Relaxed crystal structures

CsMo6O16F5 (C2), relaxed in HSE06+D3:
{"group": "C2", "cell": {"a": 12.666, "b": 7.599, "c": 9.816, "beta": 114.86}, "sites": [["Cs", "2a", 0, 0.0201, 0], ["Mo", "4c", 0.0766, 0.4668, 0.2326], ["Mo", "4c", 0.3349, 0.279, 0.2083], ["Mo", "4c", 0.7986, 0.2775, 0.207], ["F", "2a", 0, 0.5447, 0], ["F", "4c", 0.3631, 0.2621, 0.4077], ["F", "4c", 0.894, 0.2293, 0.4037], ["O", "4c", 0.1434, 0.4764, 0.4177], ["O", "4c", 0.2565, 0.241, -0.0003], ["O", "4c", 0.2728, -0.002, 0.2102], ["O", "4c", 0.8625, -0.0025, 0.2009], ["O", "4c", 0.1682, 0.3245, 0.1856], ["O", "4c", 0.9546, 0.327, 0.1955], ["O", "4c", 0.1766, 0.6843, 0.2182], ["O", "4c", 0.9641, 0.6807, 0.2255]]}

KMo2O4F5 (C2), relaxed in HSE06+D3:
{"group": "C2", "cell": {"a": 9.726, "b": 6.368, "c": 6.892, "beta": 78.2}, "sites": [["K", "2a", 0, 0, 0], ["Mo", "4c", 0.317, 0.0082, 0.2233], ["F", "2a", 0, 0.4389, 0], ["F", "4c", 0.3018, 0.1961, 0.0087], ["F", "4c", 0.3611, 0.7356, 0.288], ["O", "4c", 0.1439, 1.0083, 0.3105], ["O", "4c", 0.3835, 0.1645, 0.3728]]}

NaMo2O4F5 (C2), relaxed in HSE06+D3:
{"group": "C2", "cell": {"a": 9.465, "b": 5.448, "c": 7.184, "beta": 95.91}, "sites": [["Na", "2a", 0, 0, 0], ["Mo", "4c", 0.3505, 0.0067, 0.2074], ["F", "2a", 0, 0.5861, 0], ["F", "4c", 0.2245, 0.1691, 0.0097], ["F", "4c", 0.4897, 0.7647, 0.2557], ["O", "4c", 0.2209, 0.8956, 0.3219], ["O", "4c", 0.4073, 0.2519, 0.3285]]}

RbMo2O4F5 (Imm2), relaxed in HSE06+D3:
{"group": "Imm2", "cell": {"a": 6.576, "b": 14.416, "c": 3.904}, "sites": [["Rb", "2b", 0, 0.5, 0], ["Mo", "4d", 0, 0.1456, 0.0638], ["F", "2a", 0, 0, 0.9915], ["F", "8e", 0.2772, 0.1202, -0.0107], ["O", "4d", 0, 0.1312, 0.5014], ["O", "4d", 0, 0.2596, 0.012]]}

RbMo2O4F5 (Pnma), relaxed in HSE06+D3:
{"group": "Pnma", "cell": {"a": 8.012, "b": 7.021, "c": 13.268}, "sites": [["Rb", "4c", 0.8975, 0.75, 0.2359], ["Mo", "4c", 0.1639, 0.25, 0.4044], ["Mo", "4c", 0.1661, 0.25, 0.1151], ["F", "8d", 0.1245, 0.5089, 0.3746], ["F", "8d", 0.1269, 0.5138, 0.1101], ["F", "4c", 0.1241, 0.25, 0.975], ["O", "4c", 0.1253, 0.25, 0.243], ["O", "4c", 0.1268, 0.25, 0.5276], ["O", "4c", 0.3754, 0.25, 0.3932], ["O", "4c", 0.3772, 0.25, 0.1119]]}

KMo2O4F5 (Pmn21), relaxed in HSE06+D3:
{"group": "Pmn2_1", "cell": {"a": 14.221, "b": 6.298, "c": 3.858}, "sites": [["K", "2a", 0, 0.211, 0], ["Mo", "4b", 0.146, 0.7411, 0.4516], ["O", "4b", 0.129, 0.7497, 0.008], ["O", "4b", 0.241, 0.3142, -0.0041], ["F", "2a", 0, 0.8306, 0.5116], ["F", "4b", 0.0938, 0.47, 0.5236], ["F", "4b", 0.1499, 0.0349, 0.5262]]}

BaMo2O5F4 (P21), relaxed in r2SCAN+rVV10:
{"group": "P2_1", "cell": {"a": 6.132, "b": 3.867, "c": 13.978, "beta": 91.67}, "sites": [["Ba", "2a", 0.2054, 0, 0.7128], ["Mo", "2a", 0.7389, 0.445, 0.9005], ["Mo", "2a", 0.7575, 0.4556, 0.5953], ["O", "2a", 0.7454, -0.0018, 0.8814], ["O", "2a", 0.7475, -0.0019, 0.6242], ["O", "2a", 0.6699, 0.4903, 0.0146], ["O", "2a", 0.6794, 0.489, 0.4784], ["O", "2a", 0.0406, 0.5067, 0.5967], ["F", "2a", 0.8621, 0.5014, 0.7586], ["F", "2a", 0.4583, 0.5161, 0.8396], ["F", "2a", 0.4707, 0.5075, 0.6604], ["F", "2a", 0.0395, 0.5177, 0.9189]]}

BaMo2O5F4 (P21), relaxed in HSE06+D3:
{"group": "P2_1", "cell": {"a": 6.536, "b": 3.857, "c": 14.219, "beta": 99.97}, "sites": [["Ba", "2a", 0.3646, 0, 0.6915], ["Mo", "2a", 0.7115, 0.4453, 0.9017], ["Mo", "2a", 0.8143, 0.4543, 0.6106], ["O", "2a", 0.7021, 1.0004, 0.8823], ["O", "2a", 0.7733, 1.0005, 0.6261], ["O", "2a", 0.6787, 0.489, 0.0135], ["O", "2a", 0.824, 0.4911, 0.4935], ["O", "2a", 0.071, 0.5023, 0.667], ["F", "2a", 0.7217, 0.5058, 0.7527], ["F", "2a", 0.4261, 0.5115, 0.8394], ["F", "2a", 0.4971, 0.5061, 0.5931], ["F", "2a", 0.992, 0.5204, 0.9131]]}

NaMo2O4F5 (Ama2), relaxed in HSE06+D3:
{"group": "Ama2", "cell": {"a": 16.538, "b": 10.722, "c": 3.841}, "sites": [["Na", "4b", 0.25, 0.4429, 0.52], ["Mo", "8c", 0.1224, 0.1732, 0.4536], ["O", "8c", 0.1382, 0.1732, 0.0075], ["O", "8c", 0.0259, 0.1368, 0.4927], ["F", "4b", 0.25, 0.2269, 0.5077], ["F", "8c", 0.1709, 0.0145, 0.5259], ["F", "8c", 0.1176, 0.3443, 0.5282]]}

KMo2O4F5 (P21/m), relaxed in HSE06+D3:
{"group": "P2_1/m", "cell": {"a": 6.291, "b": 14.238, "c": 3.855, "beta": 90.31}, "sites": [["K", "2e", 0.2111, 0.25, 0.7422], ["Mo", "4f", 0.7421, 0.1041, 0.1965], ["O", "4f", 0.7509, 0.1216, 0.7526], ["O", "4f", 0.6863, 0.9912, 0.2352], ["F", "2e", 0.8333, 0.25, 0.2561], ["F", "4f", 0.471, 0.1564, 0.2679], ["F", "4f", 0.0359, 0.0996, 0.2747]]}

KMo2O4F5 (Pnma), relaxed in HSE06+D3:
{"group": "Pnma", "cell": {"a": 7.624, "b": 15.01, "c": 6.151}, "sites": [["K", "4c", 0.4048, 0.25, 0.7415], ["Mo", "8d", 0.1544, 0.1109, 0.2546], ["O", "8d", 0.3744, 0.1284, 0.3087], ["O", "8d", 0.1444, 0.004, 0.1917], ["F", "4c", 0.1114, 0.25, 0.3301], ["F", "8d", 0.1592, 0.1581, 0.9693], ["F", "8d", 0.067, 0.1075, 0.5374]]}
